Relaxed surfaces of SnNaSeSr (F-43m)

Miller indices refer to the conventional cell with roughly a = 12.4 Å. A slab's termination, or an adsorbate's site, needn't be the most stable one. Unless it was free, the lattice is the bulk crystal's, which may come from another functional.

A (100) slab (8 Na, 8 Se, 8 Sn and 8 Sr atoms), relaxed in r2SCAN:
32
Lattice="8.935 0 0 0 8.935 0 0 0 25.5912" pbc="T T F"
Na 2.813 0 7.719
Na 6.122 0 7.719
Se 4.467 2.361 7.953
Se 4.467 6.574 7.953
Sr 2.322 4.467 8.234
Sr 6.613 4.467 8.234
Sn 0 1.485 8.562
Sn 0 7.45 8.562
Sn 1.476 0 10.684
Sn 7.459 0 10.684
Sr 4.467 2.359 11.028
Sr 4.467 6.576 11.028
Se 2.308 4.467 11.192
Se 6.627 4.467 11.192
Na 0 2.729 11.562
Na 0 6.206 11.562
Na 1.738 4.467 14.029
Na 7.197 4.467 14.029
Se 0 2.159 14.399
Se 0 6.776 14.399
Sr 2.108 0 14.563
Sr 6.827 0 14.563
Sn 4.467 2.992 14.907
Sn 4.467 5.943 14.907
Sn 2.983 4.467 17.029
Sn 5.952 4.467 17.029
Sr 0 2.145 17.357
Sr 0 6.79 17.357
Se 2.106 0 17.639
Se 6.829 0 17.639
Na 4.467 1.654 17.872
Na 4.467 7.281 17.872
